Relaxed structures: P-4m2 Si3Ge(112) [diamond structure (110)] on Cmc21 Bi2SiO5(110)

1 cell of Si3Ge(112) on 1 of Bi2SiO5(110), with [1-10] along [001]; the film is strained by +3.8% and −2.9% in the plane and +0.4% along its normal. The learned potential PET-MAD placed the film on the substrate, for up to three pairs of terminations. DFT then relaxed up to 6 Å on each side of the interface, with the rest of the substrate held and the rest of the film rigid, and the same atoms of each slab alone.

The interface (Bi16Ge12H4O40Si44), relaxed in r2SCAN+rVV10:
116
Lattice="5.3101 0 0 0 8.0458 0 0 0 57.6" pbc="T T F"
Bi 4.846 4.346 6.617
O 3.321 5.763 7.105
O 3.7 2.759 7.207
O 3.202 0.245 8.237
O 0.659 3.653 8.222
Bi 5.043 1.538 8.409
Si 3.053 6.719 8.384
O 1.515 6.429 8.948
O 4.144 6.163 9.508
Bi 2.441 3.776 9.731
Si 0.353 6.205 10.122
O 4.101 2.148 10.22
O 1.429 2.044 10.41
O 0.705 4.795 10.801
O 0.42 7.441 11.144
Bi 2.646 0.336 11.291
Bi 5.302 2.786 11.968
O 3.047 3.943 12.038
O 1.451 1.062 12.949
O 4.106 1.097 12.851
O 3.047 6.556 12.982
Si 2.939 4.976 13.267
Bi 0.021 7.507 13.603
O 1.522 4.688 14.065
O 4.177 4.599 14.31
Bi 2.676 1.78 14.772
Si 0.284 4.311 15.109
O 4.106 0.179 15.426
O 0.392 2.731 15.393
O 1.451 0.144 15.524
O 0.392 5.344 16.337
Bi 2.676 6.473 16.468
Bi 0.021 0.957 17.05
O 3.047 2.085 17.18
O 4.106 7.285 17.993
O 3.047 4.699 18.124
O 1.451 7.25 18.091
Si 2.939 3.119 18.409
Bi 0.021 5.65 18.745
O 1.522 2.83 19.207
O 4.177 2.742 19.452
Bi 2.676 7.968 19.914
Si 0.284 2.453 20.25
O 0.392 0.874 20.535
O 4.106 6.368 20.568
O 1.451 6.332 20.666
O 0.337 3.464 21.5
Bi 2.673 4.669 21.612
Bi 0.057 7.08 22.243
O 3.136 0.184 22.475
O 4.097 5.424 23.073
O 3.005 2.826 23.228
O 1.426 5.36 23.21
Si 2.915 1.278 23.605
Bi 5.308 3.841 23.717
O 1.435 0.975 24.33
O 4.079 1.162 24.87
O 5.261 6.932 25.185
Si 0.218 0.457 25.28
Bi 3.169 6.369 25.647
O 3.962 4.435 25.694
Bi 2.493 3.078 26.407
O 0.706 0.885 26.788
O 1.438 4.835 27.139
Si 0.012 0.732 28.324
Si 0.311 4.864 28.345
Si 4.134 6.733 28.276
Ge 4.225 2.854 28.498
Ge 1.538 0.759 30.209
Si 2.848 6.757 30.257
Si 2.821 2.82 30.395
Si 1.51 4.799 30.363
Si 0.206 0.782 32.23
Ge 4.182 6.821 32.243
Si 4.19 2.761 32.287
Si 0.153 4.777 32.266
Si 1.516 0.763 34.205
Si 2.831 2.741 34.194
Ge 1.541 4.787 34.204
Si 2.833 6.832 34.216
Si 0.176 0.739 36.14
Ge 4.196 2.785 36.151
Si 0.178 4.83 36.163
Si 4.171 6.807 36.152
Ge 1.541 0.783 38.098
Si 2.833 2.829 38.109
Si 1.516 4.805 38.099
Si 2.831 6.782 38.087
Si 4.171 2.803 40.045
Si 0.176 4.78 40.034
Ge 4.196 6.827 40.045
Si 0.178 0.826 40.056
Si 1.516 0.801 41.992
Si 2.831 2.778 41.981
Ge 1.541 4.825 41.992
Si 2.833 6.87 42.003
Si 0.176 0.776 43.927
Ge 4.196 2.823 43.938
Si 0.178 4.868 43.95
Si 4.171 6.845 43.939
Ge 1.531 0.809 45.888
Si 2.826 2.852 45.897
Si 1.522 4.84 45.877
Si 2.831 6.821 45.865
Si 0.167 0.84 47.845
Si 4.182 2.831 47.814
Si 0.18 4.814 47.807
Ge 4.179 6.845 47.834
Si 1.536 0.835 49.749
Si 2.847 2.812 49.742
Ge 1.54 4.829 49.761
Si 2.797 6.874 49.776
H 3.744 2.808 50.938
H 0.654 0.861 50.958
H 0.606 4.809 50.983
H 3.7 6.882 50.966

The strained slab of P-4m2 Si3Ge(112) [diamond structure (110)] alone (Ge12H4Si36), relaxed in r2SCAN+rVV10:
52
Lattice="5.3101 0 0 0 8.0458 0 0 0 38.4" pbc="T T F"
Ge 3.883 2.801 7.725
Si 4.055 6.778 7.976
Si 5.041 0.81 8.546
Si 5.1 4.739 8.574
Ge 1.547 0.794 10.036
Si 2.905 2.804 10.01
Si 2.804 6.772 9.971
Si 1.548 4.758 10.073
Si 0.174 0.782 12.024
Si 4.178 2.769 11.992
Si 0.166 4.765 12.001
Ge 4.157 6.802 11.965
Si 2.839 2.737 13.94
Si 1.523 0.759 13.952
Ge 1.549 4.783 13.951
Si 2.841 6.829 13.962
Si 0.183 0.735 15.887
Ge 4.204 2.781 15.897
Si 0.186 4.827 15.909
Si 4.178 6.803 15.898
Ge 1.549 0.779 17.844
Si 1.523 4.801 17.845
Si 2.839 6.779 17.833
Si 2.841 2.825 17.856
Si 0.186 0.823 19.802
Si 4.178 2.799 19.792
Si 0.183 4.777 19.78
Ge 4.204 6.823 19.791
Si 1.523 0.797 21.739
Si 2.839 2.774 21.727
Ge 1.549 4.821 21.738
Si 2.841 6.866 21.749
Si 0.183 0.772 23.674
Ge 4.204 2.819 23.684
Si 0.186 4.864 23.696
Si 4.178 6.841 23.685
Ge 1.539 0.805 25.635
Si 2.833 2.848 25.643
Si 1.529 4.836 25.623
Si 2.838 6.817 25.611
Si 0.174 0.836 27.591
Si 4.19 2.827 27.56
Si 0.188 4.81 27.553
Ge 4.186 6.841 27.581
Si 1.544 0.831 29.496
Si 2.854 2.808 29.488
Ge 1.548 4.825 29.507
Si 2.804 6.87 29.523
H 0.661 0.857 30.704
H 3.751 2.804 30.684
H 0.614 4.805 30.729
H 3.708 6.878 30.712
